Relaxed structures from a DFT study of Mn on Zn's site at the I1 stacking fault on (0001) in ZnO (P63mc)

They can include metastable forms and reference structures, such as a clean host or a free molecule. Learned potentials proposed many of the starting structures, and made any amorphous part.

A guest at one site (MnO108Zn107, net moment 5 μB), relaxed in r2SCAN:
216
Lattice="9.7068 -5.6042 0 0 11.2085 0 -1.6178 0.934 23.4646" pbc="T T T"
Zn 3.235 -0.011 0.011
Zn 1.608 2.807 0.011
Zn 4.862 2.807 0.012
O 4.853 -2.803 1.973
O 8.088 -2.802 1.973
O -0.001 0 1.972
O 3.235 -0.006 1.986
O 6.471 0 1.972
O 1.613 2.804 1.986
O 4.858 2.804 1.986
O 8.089 2.802 1.973
O -0.001 5.604 1.973
O 3.235 5.604 1.972
O 6.471 5.604 1.973
O 1.617 8.405 1.973
Zn 6.471 -3.737 2.602
Zn 4.856 -0.937 2.606
Zn 8.089 -0.935 2.602
Zn -0.004 1.866 2.606
Zn 3.235 1.868 2.599
Zn 6.474 1.866 2.607
Zn 1.617 4.674 2.606
Zn 4.853 4.674 2.606
Zn 8.089 4.67 2.602
Zn 0 7.472 2.602
Zn 3.235 7.472 2.602
Zn 1.614 10.272 2.606
O 6.471 -3.736 4.579
O 4.855 -0.935 4.582
O 8.089 -0.934 4.579
O -0.002 1.867 4.582
O 3.235 1.868 4.579
O 6.472 1.867 4.582
O 1.617 4.671 4.582
O 4.853 4.672 4.582
O 8.089 4.67 4.579
O 0 7.472 4.579
O 3.235 7.472 4.579
O 1.616 10.273 4.582
Zn 8.088 -2.802 5.209
Zn 3.235 0 5.206
Zn 6.472 -0.001 5.21
Zn 1.618 2.802 5.207
Zn 4.853 2.802 5.206
Zn 8.09 2.802 5.209
Zn -0.001 5.604 5.209
Zn 3.235 5.605 5.21
Zn 6.472 5.604 5.209
Zn 1.618 8.405 5.209
Zn 4.853 8.405 5.209
Zn -0.001 11.208 5.21
O 4.853 -2.803 7.185
O 8.089 -2.802 7.185
O -0.001 0 7.186
O 3.235 0 7.184
O 6.471 -0.001 7.186
O 1.617 2.802 7.184
O 4.853 2.802 7.184
O 8.089 2.802 7.185
O -0.001 5.604 7.185
O 3.235 5.604 7.186
O 6.471 5.604 7.185
O 1.618 8.406 7.186
Zn 6.471 -3.736 7.814
Zn 1.618 -0.934 7.813
Zn 4.852 -0.934 7.813
Zn 8.089 -0.935 7.814
Zn 0 1.868 7.814
Zn 3.235 1.868 7.812
Zn 6.471 1.868 7.812
Zn 1.617 4.669 7.813
Zn 4.853 4.669 7.812
Zn 8.089 4.67 7.814
Zn 0 7.472 7.814
Zn 3.235 7.472 7.814
O 6.472 -3.736 9.79
O 1.618 -0.934 9.789
O 4.853 -0.934 9.789
O 8.089 -0.934 9.79
O 0 1.868 9.79
O 3.235 1.868 9.79
O 6.471 1.868 9.789
O 1.618 4.67 9.79
O 4.853 4.67 9.789
O 8.089 4.67 9.791
O 0 7.471 9.79
O 3.236 7.472 9.79
Zn 4.853 -2.802 10.419
Zn 8.089 -2.802 10.42
Zn 0 0 10.42
Zn 3.235 0 10.42
Zn 6.471 0 10.418
Zn 1.618 2.802 10.421
Zn 4.853 2.802 10.419
Zn 8.089 2.802 10.419
Zn 0 5.603 10.42
Zn 3.236 5.603 10.42
Zn 6.471 5.604 10.418
Zn 1.618 8.406 10.418
O 4.853 -2.802 12.401
O 8.089 -2.802 12.403
O 0.001 0 12.402
O 3.234 0 12.402
O 6.471 0 12.399
O 1.618 2.802 12.403
O 4.853 2.802 12.402
O 8.089 2.802 12.401
O 0 5.603 12.402
O 3.236 5.603 12.402
O 6.471 5.604 12.4
O 1.617 8.406 12.4
Zn 3.235 -1.869 13.029
Zn 6.47 -1.868 13.029
Zn 1.618 0.934 13.033
Zn 4.854 0.933 13.028
Zn 8.088 0.934 13.029
Zn 0 3.736 13.033
Zn 3.235 3.736 13.033
Zn 6.471 3.736 13.029
Zn 1.618 6.539 13.028
Zn 4.854 6.538 13.029
Zn 8.088 6.538 13.029
Zn 0 9.339 13.029
O 6.47 -1.867 15.006
O 1.617 0.934 15.011
O 4.854 0.933 15.005
O 8.087 0.934 15.006
O 0 3.735 15.011
O 3.235 3.735 15.011
O 6.472 3.737 15.006
O 1.617 6.539 15.005
O 4.854 6.538 15.006
O 8.087 6.537 15.005
O 0 9.339 15.006
O 3.235 9.339 15.006
Zn 4.853 -2.802 15.635
Zn 8.086 -2.804 15.632
Zn 3.238 -0.002 15.632
Zn 6.471 0 15.637
Zn 1.617 2.802 15.642
Zn 4.856 2.8 15.632
Zn 8.088 2.802 15.635
Zn -0.001 5.607 15.632
Zn 3.235 5.607 15.632
Zn 6.471 5.604 15.637
Zn 1.617 8.406 15.637
Zn -0.003 11.206 15.632
O 4.853 -2.803 17.611
O 8.083 -2.806 17.609
O 3.241 -0.004 17.609
O 6.472 -0.001 17.614
O 1.618 2.802 17.624
O 4.859 2.798 17.608
O 8.089 2.802 17.611
O 0 5.611 17.608
O 3.235 5.611 17.608
O 6.47 5.603 17.614
O 1.617 8.407 17.614
O -0.006 11.205 17.608
Zn 6.469 -1.868 18.243
Zn 1.617 0.921 18.229
Zn 4.854 0.933 18.243
Zn 8.088 0.935 18.243
Zn -0.012 3.742 18.229
Zn 3.247 3.742 18.228
Zn 6.473 3.736 18.243
Zn 1.618 6.539 18.243
Zn 4.854 6.539 18.243
Zn 8.088 6.537 18.243
Zn -0.001 9.338 18.242
Zn 3.236 9.338 18.243
O 8.091 -4.669 20.222
O 6.46 -1.864 20.22
O 1.617 0.877 20.201
O 4.85 0.935 20.222
O 8.08 0.941 20.22
O 6.482 3.74 20.22
O -0.05 3.764 20.201
O 3.285 3.765 20.201
O 1.617 6.534 20.222
O 4.862 6.545 20.22
O -0.002 9.328 20.22
O 3.237 9.329 20.22
Zn 4.853 -2.802 20.855
Zn 8.072 -2.801 20.851
Zn 3.242 -0.016 20.851
Zn 6.469 0.001 20.851
Mn 1.618 2.802 20.85
Zn 4.87 2.804 20.851
Zn 8.089 2.802 20.855
Zn -0.01 5.617 20.851
Zn 3.245 5.617 20.852
Zn 6.473 5.605 20.851
Zn 1.617 8.404 20.851
Zn -0.007 11.193 20.851
O 4.853 -2.802 22.833
O 8.088 -2.801 22.83
O 3.234 -0.002 22.83
O 6.47 0.001 22.829
O 4.854 2.803 22.83
O 8.089 2.802 22.832
O -0.002 5.604 22.83
O 3.237 5.604 22.83
O 6.472 5.605 22.829
O 1.617 8.405 22.829
O 0.001 11.207 22.83
O 1.618 2.802 22.889
Zn 6.47 -1.867 23.46
Zn -1.617 0.935 23.459
Zn 4.851 0.934 23.459
Zn 8.087 0.934 23.461
Zn 6.472 3.737 23.461
Zn 1.617 6.536 23.459
Zn 4.855 6.538 23.461
Zn 0 9.338 23.461
Zn 3.235 9.338 23.461

A guest at one site (MnO108Zn107, net moment 5 μB), relaxed in r2SCAN:
216
Lattice="9.7068 -5.6042 0 0 11.2085 0 -1.6178 0.934 23.4646" pbc="T T T"
O 4.853 -2.802 1.969
O 8.089 -2.803 1.971
O -0.001 0 1.971
O 3.235 0 1.97
O 6.471 0 1.968
O 1.617 2.802 1.971
O 4.852 2.801 1.97
O 8.088 2.802 1.969
O 0 5.604 1.971
O 3.234 5.603 1.971
O 6.471 5.604 1.968
O 1.617 8.406 1.968
Zn 1.617 -0.935 2.596
Zn 4.854 -0.934 2.597
Zn 8.088 -0.934 2.596
Zn 0 1.868 2.601
Zn 3.235 1.868 2.601
Zn 6.471 1.867 2.597
Zn 1.617 4.669 2.601
Zn 4.853 4.67 2.596
Zn 8.088 4.67 2.597
Zn 0 7.473 2.597
Zn 3.235 7.472 2.597
Zn 6.47 7.471 2.597
O 4.854 -0.935 4.573
O 8.087 -0.934 4.573
O 0.001 1.868 4.579
O 3.234 1.868 4.579
O 6.472 1.867 4.573
O 1.618 4.669 4.579
O 4.854 4.67 4.573
O 8.087 4.669 4.573
O 0 7.473 4.573
O 3.235 7.473 4.573
O 6.47 7.471 4.574
O 1.617 10.273 4.573
Zn 4.853 -2.802 5.203
Zn 8.086 -2.801 5.2
Zn 3.235 -0.003 5.2
Zn 6.471 0 5.204
Zn 1.617 2.802 5.211
Zn 4.856 2.803 5.2
Zn 8.089 2.802 5.203
Zn -0.003 5.605 5.2
Zn 3.238 5.605 5.2
Zn 6.471 5.604 5.204
Zn 1.617 8.406 5.204
Zn -0.001 11.205 5.2
O 4.853 -2.803 7.179
O 8.083 -2.799 7.176
O 3.235 -0.007 7.176
O 6.47 0 7.181
O 1.617 2.802 7.193
O 4.859 2.805 7.176
O 8.089 2.802 7.179
O -0.006 5.607 7.176
O 3.241 5.607 7.176
O 6.472 5.604 7.181
O 1.617 8.405 7.181
O -0.001 11.202 7.176
Zn 4.854 -0.936 7.81
Zn 8.087 -0.934 7.81
Zn -0.011 1.861 7.798
Zn 3.246 1.861 7.798
Zn 6.473 1.868 7.81
Zn 1.617 4.683 7.798
Zn 4.854 4.67 7.81
Zn 8.088 4.668 7.81
Zn -0.001 7.473 7.81
Zn 3.236 7.473 7.81
Zn 6.469 7.472 7.81
Zn 1.617 10.273 7.81
O 1.617 -0.932 9.789
O 4.862 -0.941 9.787
O 8.09 -0.935 9.789
O -0.049 1.84 9.771
O 3.284 1.84 9.771
O 6.481 1.864 9.787
O 1.617 4.726 9.77
O 4.851 4.669 9.789
O 8.08 4.663 9.787
O -0.002 7.483 9.787
O 3.237 7.483 9.787
O 6.461 7.468 9.787
Zn 4.853 -2.802 10.424
Zn 8.072 -2.803 10.42
Zn 3.244 -0.015 10.42
Zn 6.472 -0.001 10.42
Mn 1.618 2.802 10.425
Zn 4.87 2.802 10.42
Zn 8.089 2.802 10.424
Zn -0.009 5.619 10.42
Zn 3.243 5.619 10.42
Zn 6.47 5.603 10.42
Zn 1.617 8.407 10.42
Zn -0.009 11.194 10.42
O 4.853 -2.803 12.407
O 8.087 -2.802 12.404
O 3.235 -0.002 12.404
O 6.47 0 12.403
O 4.854 2.803 12.404
O 8.089 2.802 12.407
O -0.002 5.604 12.404
O 3.237 5.604 12.404
O 6.472 5.604 12.403
O 1.617 8.405 12.403
O 0 11.206 12.404
O 1.617 2.802 12.467
Zn 8.089 -4.67 13.034
Zn 6.469 -1.867 13.036
Zn 1.617 0.922 13.049
Zn 4.852 0.934 13.034
Zn 8.087 0.934 13.036
Zn -0.011 3.741 13.049
Zn 3.245 3.741 13.049
Zn 6.472 3.737 13.036
Zn 1.617 6.537 13.034
Zn 4.855 6.538 13.036
Zn 0 9.338 13.036
Zn 3.235 9.338 13.036
O 6.47 -1.868 15.012
O 1.617 0.928 15.025
O 4.853 0.933 15.012
O 8.088 0.934 15.012
O -0.006 3.739 15.025
O 3.24 3.739 15.025
O 6.471 3.736 15.013
O 1.617 6.538 15.012
O 4.853 6.538 15.012
O 8.088 6.538 15.012
O -0.001 9.339 15.013
O 3.235 9.339 15.013
Zn 4.853 -2.803 15.642
Zn 8.085 -2.804 15.646
Zn 3.238 -0.003 15.646
Zn 6.471 -0.001 15.642
Zn 1.617 2.802 15.637
Zn 4.856 2.8 15.646
Zn 8.088 2.802 15.642
Zn -0.001 5.607 15.646
Zn 3.235 5.607 15.646
Zn 6.47 5.604 15.641
Zn 1.617 8.406 15.642
Zn -0.004 11.206 15.646
O 4.853 -2.803 17.619
O 8.087 -2.803 17.622
O 3.237 -0.001 17.622
O 6.471 0 17.618
O 1.617 2.802 17.617
O 4.854 2.801 17.622
O 8.089 2.802 17.619
O 0 5.605 17.622
O 3.235 5.605 17.622
O 6.471 5.604 17.619
O 1.617 8.406 17.619
O -0.002 11.207 17.622
Zn 6.47 -1.868 18.248
Zn 1.617 0.934 18.246
Zn 4.854 0.933 18.25
Zn 8.088 0.934 18.248
Zn 0 3.735 18.246
Zn 3.235 3.735 18.245
Zn 6.472 3.736 18.248
Zn 1.617 6.539 18.25
Zn 4.854 6.538 18.248
Zn 8.088 6.537 18.25
Zn 0 9.339 18.249
Zn 3.235 9.339 18.248
O 8.088 -4.671 20.226
O 6.471 -1.868 20.225
O 1.617 0.934 20.223
O 4.853 0.933 20.226
O 8.088 0.934 20.225
O -0.001 3.736 20.223
O 3.235 3.736 20.223
O 6.471 3.736 20.225
O 1.617 6.538 20.226
O 4.853 6.538 20.225
O 0 9.34 20.225
O 3.235 9.339 20.225
Zn 4.853 -2.802 20.853
Zn 8.089 -2.802 20.853
Zn 0 0 20.852
Zn 3.234 0 20.852
Zn 6.471 -0.001 20.854
Zn 1.617 2.802 20.852
Zn 4.852 2.802 20.852
Zn 8.088 2.801 20.853
Zn -0.001 5.603 20.853
Zn 3.235 5.603 20.852
Zn 6.471 5.604 20.853
Zn 1.617 8.406 20.854
O 4.853 -2.802 22.83
O 8.089 -2.802 22.83
O 0 0 22.83
O 3.235 0 22.829
O 6.471 -0.001 22.831
O 1.617 2.802 22.829
O 4.853 2.802 22.829
O 8.089 2.801 22.83
O 0 5.603 22.83
O 3.235 5.604 22.83
O 6.471 5.604 22.83
O 1.618 8.406 22.83
Zn 3.235 -1.868 23.457
Zn 6.471 -1.869 23.458
Zn -1.618 0.934 23.458
Zn 1.617 0.934 23.458
Zn 4.853 0.934 23.456
Zn 0 3.736 23.459
Zn 3.235 3.735 23.458
Zn 6.471 3.736 23.457
Zn -1.618 6.538 23.458
Zn 1.617 6.537 23.458
Zn 4.853 6.538 23.456
Zn 0 9.34 23.456

A guest at one site (MnO108Zn107, net moment 5 μB), relaxed in r2SCAN:
216
Lattice="9.7068 -5.6042 0 0 11.2085 0 -1.6178 0.934 23.4646" pbc="T T T"
O 4.854 -2.802 1.971
O 8.089 -2.803 1.971
O 0 0 1.971
O 3.236 0 1.971
O 6.471 -0.001 1.971
O 1.618 2.802 1.972
O 4.853 2.802 1.971
O 8.089 2.802 1.972
O 0 5.604 1.971
O 3.235 5.604 1.972
O 6.471 5.604 1.971
O 1.618 8.407 1.97
Zn 6.471 -3.736 2.599
Zn 1.618 -0.934 2.599
Zn 4.853 -0.934 2.599
Zn 8.089 -0.934 2.598
Zn 0 1.868 2.6
Zn 3.236 1.868 2.599
Zn 6.471 1.868 2.598
Zn 1.618 4.67 2.6
Zn 4.853 4.669 2.599
Zn 8.089 4.67 2.6
Zn 0 7.472 2.598
Zn 3.236 7.472 2.598
O 6.472 -3.736 4.575
O 1.618 -0.934 4.577
O 4.854 -0.934 4.576
O 8.089 -0.935 4.575
O 0 1.868 4.577
O 3.236 1.868 4.577
O 6.471 1.868 4.575
O 1.618 4.67 4.577
O 4.853 4.669 4.575
O 8.089 4.67 4.577
O 0.001 7.473 4.575
O 3.236 7.473 4.575
Zn 4.854 -2.803 5.203
Zn 8.089 -2.802 5.204
Zn 0 0 5.204
Zn 3.236 0 5.204
Zn 6.472 0 5.203
Zn 1.618 2.802 5.204
Zn 4.854 2.802 5.204
Zn 8.089 2.801 5.203
Zn -0.001 5.605 5.203
Zn 3.237 5.605 5.203
Zn 6.47 5.604 5.203
Zn 1.618 8.406 5.204
O 8.089 -2.802 7.182
O -0.001 -0.001 7.182
O 3.236 -0.001 7.182
O 6.474 0 7.179
O 1.618 2.803 7.182
O 4.854 2.802 7.182
O 8.088 2.799 7.179
O -0.002 5.606 7.179
O 3.237 5.606 7.179
O 6.469 5.604 7.18
O 1.618 8.406 7.182
O 4.855 8.404 7.179
Zn 6.472 -3.737 7.811
Zn 1.618 -0.935 7.808
Zn 4.857 -0.936 7.803
Zn 8.09 -0.934 7.811
Zn 0 1.868 7.809
Zn 3.236 1.868 7.809
Zn 6.471 1.867 7.811
Zn 1.618 4.674 7.803
Zn 4.852 4.67 7.811
Zn 8.086 4.668 7.803
Zn 0 7.473 7.811
Zn 3.236 7.473 7.811
O 6.475 -3.739 9.788
O 1.618 -0.933 9.787
O 4.863 -0.94 9.778
O 8.094 -0.936 9.788
O 0.002 1.867 9.787
O 3.234 1.867 9.787
O 6.468 1.865 9.788
O 1.618 4.682 9.778
O 4.849 4.668 9.788
O 8.08 4.665 9.778
O -0.001 7.477 9.788
O 3.237 7.477 9.788
Zn 4.858 -2.803 10.418
Zn 8.091 -2.803 10.42
Zn 3.246 -0.006 10.403
Zn 6.474 -0.003 10.418
Zn 1.618 2.814 10.403
Zn 4.852 2.801 10.42
Zn 8.085 2.801 10.418
Zn 0.001 5.608 10.418
Zn 3.235 5.608 10.418
Zn 6.469 5.601 10.418
Zn 1.618 8.408 10.42
Zn -0.01 11.203 10.403
O 4.864 -2.809 12.4
O 8.092 -2.804 12.404
O 3.286 -0.029 12.381
O 6.482 -0.005 12.4
O 4.85 2.8 12.404
O 8.079 2.796 12.4
O 1.618 2.861 12.381
O -0.001 5.617 12.4
O 3.237 5.617 12.4
O 6.46 5.599 12.4
O 1.618 8.41 12.404
O -0.05 11.18 12.381
Zn 6.474 -1.87 13.033
Mn 1.618 0.935 13.021
Zn 4.871 0.932 13.032
Zn 8.089 0.934 13.036
Zn 6.469 3.735 13.033
Zn -0.007 3.753 13.032
Zn 3.243 3.753 13.032
Zn 1.618 6.541 13.033
Zn 4.854 6.538 13.036
Zn 8.072 6.536 13.032
Zn -0.011 9.327 13.032
Zn 3.247 9.326 13.032
O 3.237 -1.868 15.011
O 6.473 -1.869 15.011
O 4.854 0.932 15.011
O 8.089 0.934 15.013
O 0.001 3.737 15.011
O 3.235 3.737 15.011
O 6.47 3.735 15.011
O 1.618 6.54 15.011
O 4.853 6.538 15.013
O 8.088 6.536 15.011
O -0.002 9.34 15.011
O 1.618 0.934 15.062
Zn 4.855 -2.803 15.642
Zn 8.091 -2.804 15.64
Zn 6.473 -0.002 15.642
Zn 4.852 2.801 15.64
Zn 8.087 2.802 15.642
Zn 0.001 5.606 15.642
Zn 3.235 5.606 15.642
Zn 6.47 5.603 15.642
Zn 1.618 8.408 15.64
Zn 3.243 -0.005 15.655
Zn 1.618 2.811 15.655
Zn -0.008 11.204 15.655
O 4.854 -2.803 17.619
O 8.089 -2.802 17.617
O 3.24 -0.003 17.63
O 6.472 0 17.619
O 1.618 2.807 17.63
O 4.854 2.802 17.618
O 8.089 2.801 17.619
O 0 5.604 17.618
O 3.236 5.604 17.618
O 6.471 5.604 17.618
O 1.618 8.406 17.618
O -0.004 11.206 17.63
Zn 6.471 -1.868 18.247
Zn 1.618 0.934 18.245
Zn 8.089 0.934 18.248
Zn 6.471 3.736 18.247
Zn 1.618 6.538 18.247
Zn 4.854 6.538 18.248
Zn 8.086 -4.669 18.251
Zn 4.857 0.935 18.252
Zn -0.003 3.738 18.251
Zn 3.239 3.738 18.252
Zn 0 9.337 18.251
Zn 3.236 9.337 18.252
O 8.088 -4.67 20.228
O 6.471 -1.868 20.224
O 1.618 0.934 20.224
O 4.855 0.934 20.228
O 8.089 0.934 20.224
O -0.001 3.737 20.227
O 3.237 3.737 20.228
O 6.471 3.736 20.224
O 1.618 6.538 20.224
O 4.853 6.538 20.224
O 0 9.339 20.228
O 3.236 9.339 20.228
Zn 4.854 -2.803 20.854
Zn 8.088 -2.802 20.856
Zn 0 0 20.852
Zn 3.235 0 20.852
Zn 6.472 -0.001 20.854
Zn 1.618 2.801 20.852
Zn 4.854 2.802 20.855
Zn 8.088 2.801 20.854
Zn 0 5.605 20.854
Zn 3.236 5.605 20.854
Zn 6.47 5.603 20.854
Zn 1.618 8.405 20.855
O 4.854 -2.803 22.831
O 8.089 -2.802 22.832
O 0 0 22.83
O 3.236 0 22.83
O 6.472 0 22.831
O 1.618 2.802 22.83
O 4.854 2.802 22.832
O 8.089 2.802 22.831
O 0 5.604 22.831
O 3.236 5.604 22.831
O 6.471 5.604 22.831
O 1.618 8.406 22.832
Zn 3.236 -1.868 23.458
Zn 6.471 -1.868 23.459
Zn -1.617 0.934 23.459
Zn 1.618 0.934 23.458
Zn 4.853 0.933 23.458
Zn 0.001 3.736 23.459
Zn 3.235 3.736 23.458
Zn 6.471 3.736 23.46
Zn -1.617 6.538 23.459
Zn 1.618 6.538 23.46
Zn 4.854 6.538 23.459
Zn 0 9.341 23.458

A guest at one site (MnO108Zn107, net moment 5 μB), relaxed in r2SCAN:
216
Lattice="9.7068 -5.6042 0 0 11.2085 0 -1.6178 0.934 23.4646" pbc="T T T"
O 8.088 -2.801 1.967
O 3.236 0.001 1.972
O 6.472 -0.001 1.965
O 1.619 2.802 1.972
O 4.853 2.802 1.971
O 8.09 2.803 1.967
O -0.002 5.605 1.967
O 3.236 5.606 1.965
O 6.473 5.605 1.967
O 1.618 8.405 1.967
O 4.853 8.405 1.967
O -0.001 11.208 1.966
Zn 6.471 -3.736 2.596
Zn 4.856 -0.936 2.593
Zn 8.089 -0.934 2.597
Zn -0.003 1.867 2.592
Zn 3.236 1.868 2.602
Zn 6.474 1.867 2.592
Zn 1.618 4.673 2.593
Zn 4.854 4.673 2.592
Zn 8.089 4.67 2.598
Zn 0 7.472 2.596
Zn 3.236 7.472 2.597
Zn 1.615 10.273 2.592
O 6.471 -3.736 4.572
O 4.86 -0.937 4.569
O 8.09 -0.934 4.575
O -0.006 1.865 4.569
O 3.236 1.868 4.584
O 6.477 1.865 4.569
O 1.618 4.677 4.569
O 4.854 4.677 4.569
O 8.088 4.67 4.575
O 0 7.472 4.572
O 3.236 7.473 4.575
O 1.612 10.271 4.569
Zn 4.855 -2.804 5.203
Zn 8.087 -2.802 5.203
Zn -0.001 0 5.204
Zn 3.236 -0.013 5.189
Zn 6.472 0 5.204
Zn 1.607 2.809 5.189
Zn 4.865 2.809 5.189
Zn 8.091 2.802 5.203
Zn -0.001 5.606 5.203
Zn 3.236 5.605 5.204
Zn 6.472 5.606 5.203
Zn 1.617 8.405 5.203
O 8.078 -2.798 7.18
O 3.236 -0.057 7.161
O 0.003 0.002 7.183
O 6.468 0.002 7.183
O 1.568 2.831 7.161
O 4.904 2.831 7.161
O 8.1 2.807 7.18
O -0.009 5.611 7.18
O 3.236 5.601 7.183
O 6.481 5.612 7.18
O 1.617 8.395 7.18
O 4.855 8.395 7.18
Zn 6.471 -3.736 7.816
Zn 4.86 -0.949 7.812
Zn 8.087 -0.933 7.811
Zn -0.016 1.87 7.812
Mn 3.236 1.869 7.809
Zn 6.489 1.87 7.813
Zn 1.608 4.683 7.812
Zn 4.864 4.684 7.812
Zn 8.091 4.671 7.811
Zn 0 7.472 7.816
Zn 3.236 7.47 7.811
Zn 1.612 10.259 7.812
O 6.471 -3.736 9.793
O 1.619 -0.935 9.791
O 4.852 -0.935 9.791
O 8.087 -0.933 9.789
O 0 1.87 9.791
O 3.236 1.868 9.847
O 6.472 1.87 9.791
O 1.616 4.67 9.791
O 4.856 4.67 9.791
O 8.091 4.671 9.789
O 0 7.472 9.793
O 3.236 7.47 9.789
Zn 8.088 -2.8 10.423
Zn 0.002 0.001 10.42
Zn 3.236 -0.009 10.439
Zn 6.469 0.001 10.42
Zn 1.61 2.807 10.439
Zn 4.862 2.807 10.439
Zn 8.091 2.804 10.423
Zn -0.002 5.604 10.423
Zn 3.236 5.602 10.42
Zn 6.474 5.604 10.423
Zn 1.619 8.404 10.423
Zn 4.852 8.404 10.423
O 8.087 -2.801 12.404
O 0.001 0.001 12.403
O 3.236 -0.006 12.418
O 6.47 0.001 12.403
O 1.613 2.805 12.418
O 4.858 2.805 12.419
O 8.09 2.803 12.405
O -0.002 5.605 12.404
O 3.236 5.603 12.403
O 6.473 5.605 12.404
O 1.618 8.404 12.404
O 4.853 8.404 12.404
Zn 8.091 -4.669 13.034
Zn 6.469 -1.867 13.034
Zn 1.618 0.934 13.038
Zn 4.853 0.934 13.038
Zn 8.087 0.935 13.034
Zn -0.006 3.739 13.041
Zn 3.235 3.736 13.038
Zn 6.477 3.739 13.041
Zn 1.617 6.536 13.034
Zn 4.854 6.536 13.034
Zn 0.002 9.341 13.034
Zn 3.235 9.334 13.041
O 8.089 -4.67 15.011
O 6.471 -1.868 15.011
O 1.617 0.934 15.015
O 4.854 0.934 15.015
O 8.088 0.934 15.011
O -0.002 3.737 15.016
O 3.235 3.736 15.015
O 6.473 3.737 15.016
O 1.617 6.538 15.011
O 4.853 6.538 15.011
O 0 9.34 15.011
O 3.235 9.338 15.016
Zn 4.854 -2.803 15.641
Zn 8.087 -2.803 15.642
Zn -0.001 0 15.641
Zn 3.235 -0.001 15.641
Zn 6.472 -0.001 15.641
Zn 1.617 2.802 15.641
Zn 4.854 2.802 15.641
Zn 8.09 2.802 15.641
Zn -0.001 5.605 15.642
Zn 3.235 5.605 15.641
Zn 6.472 5.606 15.642
Zn 1.617 8.405 15.642
O 4.854 -2.803 17.618
O 8.089 -2.802 17.618
O 0 0 17.618
O 3.235 0 17.618
O 6.471 0 17.618
O 1.617 2.802 17.618
O 4.853 2.802 17.618
O 8.09 2.802 17.618
O 0 5.604 17.618
O 3.235 5.604 17.618
O 6.472 5.605 17.618
O 1.617 8.406 17.618
Zn 8.089 -4.67 18.247
Zn 3.236 -1.868 18.245
Zn 6.471 -1.868 18.246
Zn 1.618 0.934 18.246
Zn 4.853 0.934 18.245
Zn 8.089 0.934 18.246
Zn 0 3.736 18.246
Zn 3.235 3.736 18.245
Zn 6.471 3.736 18.245
Zn 1.618 6.538 18.247
Zn 4.853 6.538 18.246
Zn 0 9.341 18.246
O 8.089 -4.67 20.224
O 3.236 -1.868 20.222
O 6.471 -1.869 20.223
O 1.618 0.934 20.223
O 4.853 0.934 20.223
O 8.089 0.934 20.223
O 0 3.736 20.223
O 3.235 3.736 20.223
O 6.471 3.736 20.222
O 1.618 6.538 20.223
O 4.853 6.538 20.223
O 0 9.341 20.223
Zn 4.853 -2.802 20.85
Zn 6.471 0 20.849
Zn 8.089 2.802 20.85
Zn 6.471 5.604 20.849
Zn 1.618 8.406 20.849
Zn 8.089 -2.802 20.852
Zn 0.001 0 20.852
Zn 3.235 0 20.851
Zn 1.618 2.802 20.851
Zn 4.853 2.802 20.85
Zn 0 5.604 20.851
Zn 3.236 5.604 20.851
O 4.853 -2.802 22.827
O 8.09 -2.802 22.829
O 0.001 0 22.829
O 3.235 0 22.828
O 6.471 0 22.826
O 1.618 2.802 22.829
O 4.853 2.803 22.828
O 8.089 2.802 22.827
O 0 5.603 22.828
O 3.236 5.603 22.828
O 6.471 5.604 22.826
O 1.618 8.406 22.826
Zn 8.089 -4.671 23.454
Zn 3.235 -1.869 23.455
Zn 6.471 -1.868 23.454
Zn 1.618 0.935 23.458
Zn 4.854 0.934 23.453
Zn 8.088 0.934 23.454
Zn 0.001 3.736 23.458
Zn 3.235 3.736 23.457
Zn 6.472 3.737 23.454
Zn 1.618 6.539 23.453
Zn 4.854 6.538 23.454
Zn 0 9.34 23.454
